Relaxed structures: amorphous SiO2/HfO2 with an oxide layer of 75% Mg and 25% In

Each slab has the added oxide between SiO2 below and HfO2 above. Learned potentials melted, quenched and relaxed it. DFT then relaxed only its middle, for up to 12 steps.

A slab (Hf24In2Mg6O105Si24), relaxed in r2SCAN:
161
Lattice="10.5 0 0 0 10.5 0 0 0 28" pbc="T T F"
O 8.038 7.598 5.141
O 1.297 8.131 5.227
O 9.515 9.741 5.164
O 1.614 5.299 5.344
O 1.598 0.231 5.391
O 8.597 4.931 5.527
O 2.584 2.646 5.641
O 6.602 9.758 5.62
Si 0.568 9.525 5.724
Si 8.099 9.102 5.771
O 4.185 0.449 6.102
O 0.085 3.268 6.139
Si 1.607 3.85 6.149
Si 8.619 6.443 6.105
Si 1.216 6.733 6.068
Si 2.69 1.112 6.224
O 10.165 6.702 6.507
Si 9.147 3.828 6.603
O 7.977 2.748 6.769
Si 5.559 10.349 6.76
O 2.138 6.81 7.403
O 8.351 9.051 7.383
O 0.426 9.484 7.351
O 6.371 1.012 7.507
O 7.773 6.522 7.478
O 2.039 4.202 7.667
O 2.243 1.185 7.793
O 9.152 0.88 7.968
Si 7.746 1.691 7.964
O 5.19 9.317 7.992
O 9.245 4.48 8.111
Si 9.56 9.828 8.139
Si 2.451 5.575 8.415
O 6.657 4.666 8.738
Si 8.066 5.465 8.659
O 4.051 5.562 8.661
O 4.24 0.862 9.436
Si 2.625 1.135 9.366
Si 5.009 9.949 9.45
O 7.524 2.031 9.546
Si 5.353 5.181 9.641
O 1.449 5.786 9.657
O 9.688 9.413 9.658
O 2.23 2.506 10.093
O 8.576 6.005 10.101
O 6.484 10.109 10.085
O 2.035 10.29 10.143
O 4.212 8.909 10.44
O 4.944 3.881 10.546
O 5.832 6.376 10.592
Si 7.073 1.004 10.711
Si 2.695 9.142 11.09
Si 1.414 6.114 11.242
O 2.028 7.681 11.168
Si 9.236 9.553 11.18
O 8.372 0.411 11.532
O 8.342 8.245 11.509
O 5.959 1.632 11.647
Si 8.775 6.643 11.57
Si 2.086 3.023 11.668
Mg 5.584 7.976 11.665
O 1.919 4.671 11.812
Si 5.086 3.004 11.91
O 10.417 6.554 11.854
O 0.047 9.63 12.097
O 0.851 2.24 12.27
O 3.549 2.646 12.338
O 2.891 9.619 12.645
O 7.973 6.185 12.876
O 4.612 6.793 12.929
O 5.547 9.603 12.906
O 5.962 3.715 13.027
Mg 6.092 5.576 13.04
Mg 0.734 8.097 13.227
In 10.493 0.76 13.41
O 2.027 6.793 13.634
Si 4.16 9.644 13.755
Si 3.535 6.842 14.154
In 7.015 0.154 14.35
O 8.749 1.379 14.421
O 4.11 0.387 14.743
O 10.375 9.037 14.66
O 3.927 8.367 14.789
Mg 6.959 3.577 14.857
O 0.856 1.686 15.008
O 6.46 5.437 15.006
Mg 7.689 6.971 15.011
O 6.181 1.851 15.134
O 6.83 8.76 15.099
O 3.823 5.767 15.318
Mg 2.549 1.108 15.5
Hf 9.797 2.044 16.195
O 8.673 3.82 16.252
O 9.172 6.905 16.357
O 1.765 10.048 16.531
Hf 0.1 8.803 16.571
Hf 5.227 5.539 16.718
O 6.837 0.084 16.827
O 9.625 0.107 16.809
O 0.769 3.542 16.807
O 1.186 6.921 16.787
O 6.629 7.042 16.848
Hf 5.625 8.828 16.822
Hf 5.389 1.614 16.935
O 5.988 3.612 16.932
Hf 10.322 5.335 17.014
O 3.363 2.104 17.067
O 4.233 7.463 17.488
O 4.419 10.314 17.667
O 3.585 4.965 17.952
O 8.92 2.007 18.159
Hf 2.255 3.453 18.18
Hf 7.637 3.623 18.225
Hf 2.547 6.828 18.25
Hf 2.534 0.003 18.266
Hf 8.183 0.031 18.291
Hf 7.967 7.064 18.313
O 9.208 8.69 18.292
O 9.029 5.262 18.488
O 6.437 1.828 18.733
O 1.168 5.234 18.73
O 1.613 8.721 18.738
O 6.644 8.786 18.701
O 1.428 1.655 18.783
O 6.501 5.349 18.754
O 2.492 0.001 20.387
O 7.742 0.001 20.391
O 2.49 3.501 20.389
O 7.742 3.5 20.393
O 2.492 7.001 20.386
O 7.744 6.999 20.392
O 5.214 0.001 20.584
O 10.464 0.001 20.58
O 5.212 3.499 20.583
O 10.462 3.501 20.584
O 5.216 6.999 20.583
O 10.463 7.001 20.583
Hf 1.078 1.752 20.87
Hf 6.33 1.751 20.876
Hf 6.329 5.249 20.874
Hf 1.077 5.252 20.87
Hf 1.079 8.751 20.868
Hf 6.33 8.75 20.873
Hf 8.995 -0.001 21.974
Hf 3.741 3.498 21.974
Hf 8.992 3.5 21.977
Hf 3.743 6.999 21.97
Hf 8.993 7 21.976
Hf 3.742 10.499 21.973
O 2.447 1.752 22.345
O 2.446 5.255 22.344
O 7.697 5.252 22.35
O 2.448 8.754 22.343
O 7.698 8.753 22.349
O 4.889 1.749 22.4
O 10.14 1.749 22.397
O 7.699 1.752 22.351
O 4.887 5.248 22.396
O 10.139 5.251 22.398
O 4.889 8.749 22.396
O 10.141 8.751 22.396

A slab (Hf24In2Mg6O105Si24), relaxed in r2SCAN:
161
Lattice="10.5 0 0 0 10.5 0 0 0 28" pbc="T T F"
O 3.55 8.438 5.124
O 6.117 7.909 5.185
O 0.806 8.001 5.318
O 8.722 7.001 5.356
O 2.307 5.9 5.565
Si 2.321 7.546 5.746
O 5.354 0.035 5.783
O 6.654 5.325 5.826
Si 4.986 8.916 5.81
Si 7.18 6.887 5.916
O 6.625 2.439 6.188
Si 10.06 7.42 6.222
Si 6.469 0.862 6.708
O 7.717 10.283 6.652
O 0.992 3.598 6.759
Si 6.401 3.985 6.769
Si 1.484 5.181 6.813
O 0.138 6.085 6.983
O 4.889 4.062 7.338
O 9.618 8.591 7.274
O 7.299 7.582 7.402
O 2.421 7.739 7.361
O 4.834 8.659 7.417
Si 8.091 9.01 7.639
O 7.447 4.266 7.968
O 2.571 5.163 8.039
Si 1.266 2.675 8.094
O 0.709 1.144 8.206
Si 3.432 8.661 8.211
O 2.777 10.134 8.204
O 6.251 1.048 8.332
O 2.889 2.609 8.285
Si 3.678 4.028 8.405
O 7.818 9.578 9.137
Si 1.618 0.184 9.18
O 0.626 3.388 9.446
O 3.799 7.619 9.443
Si 7.14 4.886 9.481
O 6.085 6.139 9.519
Si 6.654 0.12 9.621
O 4.059 4.69 9.807
O 0.784 9.423 9.752
Si 4.535 6.261 10.026
O 6.404 3.668 10.236
O 8.494 5.34 10.266
O 5.443 9.818 10.341
O 2.377 1.02 10.356
O 7.124 1.228 10.702
O 9.89 7.469 11.047
Si 0.706 3.395 11.059
Si 0.528 8.633 11.157
Si 6.255 2.469 11.276
O 4.631 2.099 11.507
Si 9.415 5.948 11.471
Si 3.02 1.863 11.604
O 2.269 3.366 11.628
O 0.205 4.858 11.628
O 4.136 6.374 11.584
O 1.813 7.771 11.585
O 0.052 2.075 11.782
O 6.487 7.946 11.864
Si 5.547 9.253 11.912
O 0.267 9.849 12.214
Si 3.207 7.473 12.325
O 4.024 8.852 12.414
O 7.096 2.966 12.591
Si 0.614 0.856 12.798
O 2.272 1.118 12.867
O 8.788 5.986 12.95
O 6.079 10.34 12.906
Mg 1.719 4.812 13.58
In 7.148 7.191 13.592
O 5.854 5.278 13.676
O 2.842 6.699 13.717
Si 6.579 3.845 13.923
Mg 6.583 1.126 14.065
O 10.396 0.906 14.218
O 5.494 2.715 14.338
O 0.196 4.312 14.779
O 7.788 4.002 14.997
O 3.029 4.359 14.988
O 8.522 7.9 15.032
Mg 9.411 5.852 15.14
Hf 4.361 6.086 15.096
Mg 9.469 2.494 15.246
Mg 9.354 9.87 15.239
O 7.957 0.872 15.321
O 5.854 7.41 15.302
Mg 4.373 3.137 15.744
In 1.487 4.184 16.507
O 5.263 4.943 16.514
O 0.534 2.192 16.729
O 0.425 6.401 16.672
O 3.238 6.491 16.741
O 0.603 9.531 16.803
O 8.197 5.94 16.924
Hf 7.215 7.945 16.869
O 6.009 9.64 16.89
O 3.187 2.28 16.961
O 5.912 2.432 16.979
O 8.506 9.563 17.038
O 8.484 2.606 17.128
O 3.13 9.514 17.055
Hf 7.191 0.784 17.305
Hf 7.132 4.161 17.304
Hf 1.886 0.713 17.375
Hf 1.807 7.849 17.356
O 5.667 7.511 18.224
O 0.398 4.324 18.317
Hf 9.709 6.063 18.441
Hf 4.623 9.408 18.43
Hf 9.896 2.546 18.536
Hf 4.42 5.836 18.46
Hf 4.524 2.454 18.576
Hf 9.805 9.502 18.564
O 0.483 0.733 18.822
O 5.657 0.704 18.785
O 5.778 4.257 18.831
O 0.46 7.779 18.84
O 8.405 7.771 18.841
O 3.2 4.243 18.892
O 3.146 0.758 18.99
O 8.442 0.754 18.954
O 8.459 4.316 18.973
O 3.168 7.704 18.965
O 4.319 2.505 20.619
O 9.568 2.502 20.617
O 4.319 5.994 20.617
O 9.568 5.999 20.617
O 4.322 9.495 20.613
O 9.574 9.497 20.617
O 1.789 2.498 20.808
O 7.039 2.499 20.811
O 1.79 5.996 20.808
O 7.04 5.997 20.814
O 1.794 9.498 20.816
O 7.045 9.496 20.806
Hf 2.905 0.749 21.098
Hf 8.157 0.749 21.094
Hf 2.909 4.248 21.1
Hf 8.158 4.248 21.1
Hf 2.909 7.746 21.095
Hf 8.16 7.747 21.099
Hf 0.32 2.498 22.202
Hf 5.571 2.497 22.204
Hf 0.322 5.997 22.203
Hf 5.571 5.995 22.205
Hf 0.321 9.496 22.204
Hf 5.574 9.495 22.197
O 1.465 0.749 22.627
O 4.274 0.75 22.569
O 6.715 0.744 22.619
O 9.522 0.751 22.57
O 1.469 4.245 22.625
O 6.719 4.244 22.629
O 4.275 4.255 22.578
O 9.526 4.255 22.575
O 1.47 7.745 22.625
O 4.278 7.748 22.568
O 6.721 7.749 22.626
O 9.528 7.749 22.575

A slab (Hf24In2Mg6O105Si24), relaxed in r2SCAN:
161
Lattice="10.5 0 0 0 10.5 0 0 0 28" pbc="T T F"
O 10.174 3.996 5.096
O 0.719 6.55 5.164
O 10.313 9.225 5.257
O 7.575 3.194 5.398
O 9.475 1.37 5.487
O 2.319 4.42 5.475
O 6.128 1.006 5.574
O 4.923 3.544 5.749
Si 0.816 5 5.728
Si 9.132 2.937 5.805
Si 0.765 8.012 5.868
O 2.261 8.677 5.928
O 4.152 6.164 6.017
Si 10.264 0.127 6.141
Si 6.217 2.586 6.075
Si 3.755 4.588 6.247
O 5.412 8.695 6.151
O 3.888 0.28 6.327
O 1.303 0.606 6.357
Si 5.433 10.312 6.468
Si 2.505 10.096 6.73
Si 4.936 7.294 6.893
O 0.504 5.069 7.326
O 6.242 6.45 7.34
O 9.269 3.171 7.409
O 0.287 7.834 7.412
O 9.679 10.195 7.604
O 6.409 2.52 7.7
O 3.454 4.271 7.811
O 8.171 8.088 7.762
O 6.099 10.469 7.951
Si 9.75 4.507 8.194
O 4.032 7.667 8.197
Si 9.619 8.668 8.162
O 8.523 5.543 8.32
Si 7.463 6.754 8.333
O 2.544 9.824 8.322
Si 6.594 1.3 8.762
Si 4.017 3.458 9.122
Si 3.432 8.777 9.222
O 4.742 2.006 9.369
O 10.433 4.013 9.571
O 6.881 6.996 9.819
O 9.628 8.527 9.778
O 7.609 1.325 9.93
O 4.967 4.512 9.931
O 2.618 3.202 10.037
O 4.662 9.343 10.072
O 1.867 5.656 10.227
O 2.314 8.208 10.239
Si 1.296 4.162 10.424
O 7.481 4.671 10.952
Si 1.801 6.984 11.139
Si 7.188 6.29 11.231
Si 5.894 4.325 11.258
Mg 3.77 2.083 11.428
Si 9.55 8.214 11.372
Si 5.212 9.662 11.596
Mg 8.153 0.494 11.733
O 0.317 7.273 11.684
O 6.785 9.728 11.692
O 0.907 3.816 11.925
O 8.337 7.174 11.931
O 4.414 0.474 12.049
O 5.781 5.85 12.052
O 5.377 3.17 12.217
O 9.607 9.555 12.229
O 2.693 6.832 12.47
O 4.668 8.489 12.606
O 2.397 1.93 12.955
Si 1.613 3.29 13.322
Si 3.36 8.025 13.399
O 8.318 1.788 13.546
Mg 3.405 0.433 13.733
O 2.33 9.242 13.655
O 2.659 4.39 13.849
Mg 4.866 5.454 13.877
Mg 0.34 9.27 13.926
In 6.248 2.176 14.202
O 0.229 3.083 14.272
Si 9.581 1.915 14.608
O 5.046 0.625 14.738
O 6.327 6.994 14.738
O 3.751 7.113 14.691
O 10.193 7.56 14.736
O 10.332 0.488 14.798
O 5.684 4.006 14.843
In 8.272 7.038 14.789
Mg 2.36 5.768 15.099
O 9.094 2.369 16.138
O 6.512 2.072 16.448
O 3.627 5.181 16.452
O 1.028 5.62 16.459
O 8.93 5.761 16.482
O 1.237 9.079 16.529
O 3.984 9.189 16.549
O 6.513 9.246 16.476
Hf 5.366 7.562 16.579
O 1.054 2.108 16.735
O 3.912 2.121 16.677
O 9.216 9.118 16.707
Hf 5.224 0.39 16.817
Hf 0.124 0.243 16.939
Hf 5.222 3.834 16.872
Hf 0.048 3.873 16.927
Hf 10.477 7.423 16.938
O 6.085 5.669 16.955
Hf 7.839 2.136 18.042
Hf 2.661 5.595 18.144
Hf 2.695 9.056 18.087
Hf 7.805 9.215 18.125
Hf 2.6 2.107 18.156
Hf 7.703 5.681 18.153
O 1.498 7.328 18.305
O 6.748 7.523 18.257
O 1.543 0.284 18.381
O 6.723 0.449 18.358
O 6.748 3.786 18.352
O 1.461 3.92 18.359
O 4.038 7.303 18.404
O 9.293 0.529 18.469
O 9.278 3.833 18.456
O 4.029 0.344 18.564
O 4.002 3.879 18.626
O 9.269 7.306 18.583
O 2.896 2.125 20.223
O 8.147 2.127 20.227
O 2.888 5.611 20.226
O 8.138 5.612 20.227
O 2.895 9.115 20.224
O 8.147 9.115 20.225
O 0.171 2.117 20.417
O 5.422 2.12 20.42
O 0.164 5.614 20.422
O 5.414 5.62 20.426
O 0.171 9.112 20.414
O 5.417 9.116 20.421
Hf 4.306 0.37 20.709
Hf 9.557 0.364 20.707
Hf 4.301 3.868 20.712
Hf 9.547 3.864 20.713
Hf 4.301 7.367 20.713
Hf 9.552 7.363 20.71
Hf 1.638 2.116 21.805
Hf 6.889 2.12 21.81
Hf 1.633 5.612 21.809
Hf 6.884 5.617 21.813
Hf 1.637 9.112 21.805
Hf 6.887 9.117 21.807
O 0.49 0.362 22.232
O 2.929 0.368 22.174
O 5.74 0.368 22.235
O 8.18 0.369 22.174
O 0.483 3.863 22.239
O 2.924 3.866 22.183
O 5.733 3.868 22.241
O 8.174 3.868 22.188
O 0.486 7.365 22.238
O 2.925 7.365 22.18
O 5.736 7.372 22.243
O 8.177 7.365 22.178

A slab (Hf24In2Mg6O105Si24), relaxed in r2SCAN:
161
Lattice="10.5 0 0 0 10.5 0 0 0 28" pbc="T T F"
O 3.506 0.895 5.069
O 6.03 0.002 5.196
O 0.724 1.404 5.219
O 8.492 1.073 5.297
O 3.828 8.836 5.508
Si 4.524 10.298 5.732
Si 2.151 1.126 5.952
Si 7.138 0.727 6.142
Si 9.848 1.529 6.077
O 7.426 4.479 6.125
O 1.508 7.546 6.069
O 4.62 3.964 6.181
O 1.972 4.996 6.278
O 9.909 5.659 6.36
O 9.697 3.078 6.483
Si 2.565 8.672 6.552
O 6.497 2.115 6.713
Si 0.924 6.165 6.743
O 1.912 10.171 6.674
O 2.488 2.455 6.848
Si 6.124 3.7 6.784
Si 3.104 3.962 6.849
Si 8.919 4.444 6.831
O 7.571 10.186 7.326
O 4.598 0.019 7.37
O 9.974 0.565 7.39
O 3.237 8.404 8.027
Si 8.942 10.105 8.208
O 6.092 4.233 8.328
O 3.309 4.565 8.314
O 0.801 6.593 8.313
O 8.658 4.427 8.45
O 9.435 8.549 8.442
Si 4.135 9.627 8.655
O 6.905 6.557 9.046
Si 7.283 4.984 9.131
Si 0.039 7.694 9.234
O 5.365 8.713 9.189
O 8.828 0.152 9.734
O 3.664 0.107 9.848
Si 3.663 4.759 9.884
Si 5.698 7.284 9.87
O 1.032 8.811 9.876
O 4.461 6.196 9.992
O 9.861 6.888 10.476
O 2.176 4.578 10.593
O 7.399 4.581 10.667
O 4.567 3.794 10.848
O 9.998 3.975 10.836
O 8.122 2.15 11.208
Si 8.508 0.582 11.266
O 6.31 7.769 11.287
Si 8.501 3.68 11.423
O 2.883 7.778 11.396
Si 1.653 8.768 11.374
Si 3.631 0.247 11.484
Si 0.933 4.143 11.587
O 7.107 10.358 11.726
O 2.075 10.288 11.84
Si 10.271 6.861 12.041
O 3.719 1.727 12.066
Si 6.182 9.088 12.195
O 4.695 9.751 12.159
Si 4.354 3.207 12.377
O 0.798 5.621 12.366
O 0.507 8.248 12.406
O 9.487 0.284 12.503
O 1.041 2.951 12.648
In 3.202 6.307 12.731
O 8.353 4.148 12.965
O 9.009 6.688 12.998
O 3.385 4.209 13.239
Mg 0.788 0.669 13.343
O 5.643 2.987 13.321
O 5.124 6.51 13.329
O 6.776 8.818 13.682
Si 8.698 5.397 13.915
Mg 7.637 0.111 13.961
Mg 0.919 3.511 14.552
O 2.338 6.424 14.597
O 1.737 9.815 14.628
O 7.99 1.832 14.762
O 9.829 4.804 14.93
Hf 5.824 7.307 14.9
O 7.63 5.95 15.02
O 0.501 1.644 15.093
O 4.244 8.564 15.123
O 5.845 0.533 15.168
Hf 6.157 2.472 15.168
Mg 3.522 4.821 15.245
Hf 2.258 8.143 15.578
Mg 9.331 2.034 16.044
O 4.958 5.887 16.049
O 1.987 3.993 16.143
O 3.313 0.967 16.245
O 4.58 3.369 16.35
Hf 1.271 0.337 16.477
O 0.496 8.887 16.558
Hf 4.834 10.02 16.592
O 7.122 3.66 16.66
Hf 8.594 5.066 16.722
O 6.312 8.524 16.809
O 9.939 3.573 17.244
O 3.062 9.131 17.26
O 9.906 0.804 17.45
O 2.306 6.584 17.439
Hf 5.556 4.857 17.648
Hf 1.113 4.985 17.574
O 10.002 6.254 17.568
Hf 3.619 2.199 17.806
O 7.276 6.001 17.918
O 5.256 1.021 18.006
O 1.762 1.451 18.211
In 10.12 8.26 18.302
O 4.854 6.479 18.703
Hf 6.515 7.79 18.663
Hf 10.274 2.205 18.848
Hf 3.198 7.806 18.793
O 4.829 3.532 19.004
O 1.256 3.816 19.134
O 8.291 8.723 19.085
O 4.908 8.988 19.133
O 8.369 2.613 19.208
Mg 6.636 1.693 19.278
O 1.396 8.617 19.255
O 3.123 0.119 20.783
O 6.626 0.12 20.785
O 10.127 0.121 20.779
O 3.114 5.371 20.775
O 6.619 5.37 20.771
O 10.129 5.37 20.775
O 3.126 2.843 20.976
O 6.63 2.844 20.973
O 10.128 2.844 20.978
O 3.121 8.094 20.976
O 6.623 8.094 20.968
O 10.122 8.095 20.971
Hf 1.376 3.961 21.264
Hf 4.876 3.96 21.257
Hf 8.379 3.958 21.26
Hf 1.372 9.211 21.264
Hf 4.873 9.211 21.267
Hf 8.374 9.211 21.263
Hf 3.127 1.374 22.366
Hf 6.628 1.377 22.366
Hf 10.128 1.372 22.367
Hf 3.119 6.622 22.361
Hf 6.621 6.624 22.356
Hf 10.122 6.625 22.36
O 1.375 0.08 22.738
O 4.876 0.081 22.74
O 8.381 0.081 22.737
O 1.372 5.332 22.737
O 4.869 5.331 22.726
O 8.372 5.333 22.727
O 1.379 2.523 22.794
O 4.88 2.523 22.786
O 8.377 2.524 22.793
O 1.368 7.774 22.79
O 4.874 7.771 22.788
O 8.369 7.773 22.787

A slab (Hf24In2Mg6O105Si24), relaxed in r2SCAN:
161
Lattice="10.5 0 0 0 10.5 0 0 0 28" pbc="T T F"
O 4.682 3.587 5.2
O 3.889 1.062 5.284
O 7.399 4.626 5.312
O 5.248 6.187 5.278
O 4.439 8.883 5.374
O 2.062 2.992 5.637
O 0.279 1.008 5.717
Si 5.783 4.693 5.695
Si 3.622 2.554 5.923
O 9.86 3.636 5.888
O 9.553 6.292 6.046
O 8.658 9.953 5.973
Si 5.192 7.603 6.072
Si 4.602 10.347 6.082
O 6.201 0.14 6.249
Si 0.587 2.57 6.209
Si 8.778 4.847 6.212
O 6.732 8.081 6.349
O 0.325 8.695 6.484
Si 10.162 10.208 6.514
Si 7.301 9.563 6.752
Si 10.303 7.266 7.138
O 5.727 4.439 7.288
O 4.367 7.405 7.443
O 3.867 2.398 7.543
O 4.069 10.345 7.627
O 0.714 2.523 7.824
O 8.222 4.952 7.759
O 1.017 6.368 7.754
O 10.142 0.188 8.068
Si 6.739 4.906 8.445
O 9.318 7.638 8.382
O 7.586 9.566 8.354
Si 4.22 1.172 8.569
Si 10.347 1.604 8.835
Si 4.479 6.776 8.916
O 5.819 1.383 8.966
O 8.799 2.093 9.096
O 6.018 6.208 9.094
O 3.17 5.867 9.197
Si 1.561 6.297 9.336
Si 8.349 8.514 9.254
O 6.829 3.725 9.555
Si 7.14 2.116 9.684
O 3.235 1.321 9.769
O 4.416 8.044 9.968
O 1.317 7.66 10.1
O 0.649 1.22 10.224
O 0.786 5.136 10.244
O 8.026 8.389 10.728
Si 2.15 0.854 10.826
O 7.354 1.453 11.096
O 2.581 9.807 11.149
Si 3.908 8.775 11.309
Si 0.471 5.212 11.857
Mg 9.032 1.848 12.039
Mg 1.04 7.964 11.967
O 5.11 9.611 12.008
O 2.363 1.761 12.125
O 9.756 6.258 12.228
Mg 7.368 9.508 12.221
O 0.376 3.65 12.354
O 3.324 7.743 12.413
O 9.137 10.427 12.4
O 1.705 5.968 12.609
O 5.105 2.112 13.13
Si 1.403 2.588 13.177
Si 3.094 6.42 13.414
O 0.771 9.216 13.406
O 0.27 1.474 13.513
O 8.016 2.516 13.49
O 4.232 5.329 13.454
O 8.004 8.054 13.508
Si 8.717 6.576 13.614
Si 10.2 10.413 13.598
In 4.363 0.21 13.652
Si 6.591 1.883 13.815
O 7.746 5.35 13.804
O 6.579 0.231 14.119
O 2.291 3.259 14.281
In 4.311 3.667 14.69
O 2.697 7.067 14.833
O 2.843 0.068 14.916
O 9.782 6.632 14.853
Mg 7.956 3.867 15.005
Mg 1.67 8.892 15.139
Mg 7.928 9.201 15.128
O 9.569 10.351 15.074
O 6.263 2.733 15.209
O 4.248 2.392 16.509
O 4.528 5.023 16.522
O 8.283 2.391 16.577
O 7.82 7.706 16.551
O 0.977 2.207 16.672
O 7.997 5.072 16.67
O 1.057 7.635 16.653
O 4.612 7.565 16.739
O 1.078 10.183 16.722
O 1.034 5.117 16.769
Hf 9.836 6.394 16.842
O 4.68 10.409 16.772
O 7.788 10.363 16.772
Hf 2.722 1.044 16.921
Hf 9.808 1.058 16.948
Hf 6.238 1.24 16.931
Hf 2.782 6.447 16.933
Hf 6.267 6.433 17.105
Hf 1.004 3.677 18.206
Hf 4.42 3.742 18.198
Hf 8.121 3.722 18.235
Hf 4.562 9.019 18.246
O 6.244 2.659 18.3
O 9.706 7.848 18.326
Hf 1.002 8.93 18.277
Hf 7.957 9.001 18.269
O 2.784 7.858 18.424
O 2.743 2.585 18.465
O 9.795 2.558 18.524
O 9.724 5.115 18.634
O 2.863 5.156 18.62
O 6.291 7.836 18.587
O 2.797 10.383 18.644
O 9.749 10.371 18.627
O 6.219 5.155 18.663
O 6.266 10.428 18.731
O 1.014 3.998 20.347
O 4.513 3.998 20.346
O 8.008 3.999 20.349
O 1.024 9.248 20.343
O 4.525 9.247 20.348
O 8.019 9.25 20.344
O 1.016 1.277 20.537
O 4.517 1.276 20.544
O 8.016 1.28 20.541
O 1.018 6.526 20.541
O 4.52 6.527 20.543
O 8.018 6.527 20.542
Hf 2.767 0.163 20.827
Hf 6.267 0.163 20.83
Hf 9.766 0.165 20.823
Hf 2.767 5.414 20.828
Hf 6.267 5.412 20.831
Hf 9.766 5.414 20.83
Hf 1.014 2.749 21.93
Hf 8.014 2.75 21.934
Hf 4.514 2.751 21.932
Hf 1.02 8.001 21.929
Hf 4.522 8 21.933
Hf 8.02 8.001 21.931
O 2.763 4.048 22.304
O 6.257 4.045 22.307
O 9.759 4.045 22.303
O 2.772 9.299 22.304
O 6.273 9.296 22.306
O 9.77 9.296 22.296
O 2.761 1.605 22.353
O 6.265 1.603 22.358
O 9.766 1.602 22.354
O 2.769 6.857 22.353
O 6.271 6.853 22.358
O 9.771 6.854 22.357

A slab (Hf24In2Mg6O105Si24), relaxed in r2SCAN:
161
Lattice="10.5 0 0 0 10.5 0 0 0 28" pbc="T T F"
O 6.951 3.549 5.041
O 6.337 0.711 5.111
O 4.456 2.57 5.412
O 8.089 6.135 5.367
O 9.718 8.455 5.424
Si 6.037 2.273 5.553
O 7.079 8.586 5.593
O 1.895 8.942 5.575
O 0.237 0.528 5.718
O 2.039 2.406 6.048
Si 7.242 4.876 6.014
Si 8.378 7.651 5.959
Si 0.393 9.435 6.017
Si 6.135 9.835 6.032
O 3.613 6.975 6.103
O 4.548 9.423 6.083
O 5.799 5.492 6.407
Si 3.227 8.515 6.43
O 9.952 2.892 6.539
Si 0.662 1.818 6.624
Si 3.451 2.865 6.667
O 3.433 4.455 6.95
Si 4.321 5.8 6.973
O 6.229 2.314 7.15
O 8.01 4.345 7.358
O 8.595 7.397 7.546
O 6.647 10.227 7.53
O 0.296 9.447 7.63
Si 8.977 3.139 7.822
O 2.76 8.645 8.004
O 3.767 2.085 8.085
Si 6.831 1.205 8.151
O 0.946 1.65 8.235
O 8.358 1.677 8.253
O 4.397 6.359 8.47
Si 1.286 8.733 8.692
Si 9.395 7.234 8.939
O 0.512 7.299 8.868
O 9.842 3.487 9.151
Si 0.565 2.497 9.533
Si 3.432 2.809 9.571
O 9.046 5.848 9.632
O 6.295 1.247 9.684
O 1.908 3.331 9.826
O 8.826 8.477 9.833
O 4.284 4.149 9.894
Si 4.438 5.809 10.025
O 1.498 9.386 10.109
O 0.147 1.507 10.719
O 3.6 1.604 10.66
O 5.855 6.013 10.754
In 7.729 5.557 11.028
O 3.452 6.663 11.008
Si 6.772 0.812 11.167
Mg 2.55 8.473 11.331
Si 8.425 8.868 11.324
O 7.038 9.724 11.265
O 8.141 1.593 11.66
Si 9.705 0.961 11.881
O 9.559 9.856 11.936
Si 4.002 1.185 12.149
O 5.628 1.242 12.21
O 8.213 7.503 12.192
O 3.46 10.174 12.565
O 8.164 4.735 12.863
O 1.921 7.761 13.024
Mg 3.66 6.534 13.053
O 10.097 1.644 13.254
O 3.483 2.179 13.299
Mg 8.421 2.824 13.498
O 0.071 5.899 13.555
O 3.523 4.809 13.829
Hf 8.515 6.409 13.904
O 4.459 8.112 13.971
Si 0.896 7.237 14.095
Si 3.822 9.586 14.137
Si 3.242 3.375 14.38
O 10.045 8.108 14.51
O 6.933 2.931 14.706
O 7.964 9.7 14.7
O 5.066 10.438 14.717
Mg 6.24 8.813 14.939
Mg 0.379 1.528 15.037
O 1.709 3.165 14.996
O 7.018 6.97 14.991
Mg 5.565 1.689 15.233
In 0.228 4.609 15.186
O 2.588 9.808 15.186
O 9.491 2.934 15.371
O 1.666 6.601 15.38
Si 9.266 9.295 15.493
O 3.999 2.888 15.774
O 8.856 5.458 15.845
O 10.299 10.436 15.96
Hf 7.778 3.291 16.428
O 8.88 8.35 16.819
O 6.168 8.315 16.93
O 6.581 1.724 16.969
Hf 7.489 6.749 17
O 1.512 1.466 17.146
O 1.006 4.762 17.142
O 6.596 4.856 17.103
O 0.961 8.368 17.238
Hf 2.281 9.957 17.177
Hf 2.545 3.254 17.33
Hf 2.139 6.658 17.341
O 3.551 5.208 17.648
O 3.399 8.133 17.776
O 4.111 0.025 17.93
O 9.253 3.089 18.135
O 4.056 2.892 18.539
O 9.018 6.486 18.533
Hf 5.187 8.631 18.547
Hf 10.429 1.338 18.614
Hf 5.506 1.39 18.591
Hf 5.277 4.72 18.623
Hf 10.028 8.496 18.596
Hf 10.205 4.825 18.714
O 9.223 10.302 18.717
O 6.114 6.669 18.968
O 1.2 3.172 19.122
O 1.115 6.507 19.097
O 1.242 10.172 19.065
O 6.488 3.175 19.187
O 6.383 10.145 19.172
O 5.229 1.391 20.746
O 10.48 1.391 20.739
O 5.23 4.891 20.747
O 10.48 4.891 20.741
O 5.231 8.39 20.746
O 10.481 8.39 20.742
O 2.508 1.386 20.942
O 7.756 1.386 20.942
O 2.508 4.886 20.94
O 7.756 4.887 20.941
O 2.509 8.386 20.938
O 7.758 8.385 20.942
Hf 1.395 3.136 21.224
Hf 6.644 3.136 21.23
Hf 1.395 6.636 21.224
Hf 6.644 6.636 21.23
Hf 1.396 10.136 21.225
Hf 6.645 10.135 21.231
Hf 3.981 1.385 22.331
Hf 9.233 1.385 22.325
Hf 3.98 4.885 22.33
Hf 9.232 4.886 22.326
Hf 3.98 8.384 22.329
Hf 9.233 8.384 22.328
O 0.027 3.137 22.697
O 5.276 3.138 22.704
O 0.028 6.638 22.699
O 5.276 6.639 22.704
O 0.027 10.139 22.698
O 5.276 10.138 22.703
O 2.835 3.137 22.752
O 8.087 3.136 22.752
O 2.834 6.635 22.752
O 8.087 6.635 22.755
O 2.835 10.135 22.753
O 8.088 10.135 22.754
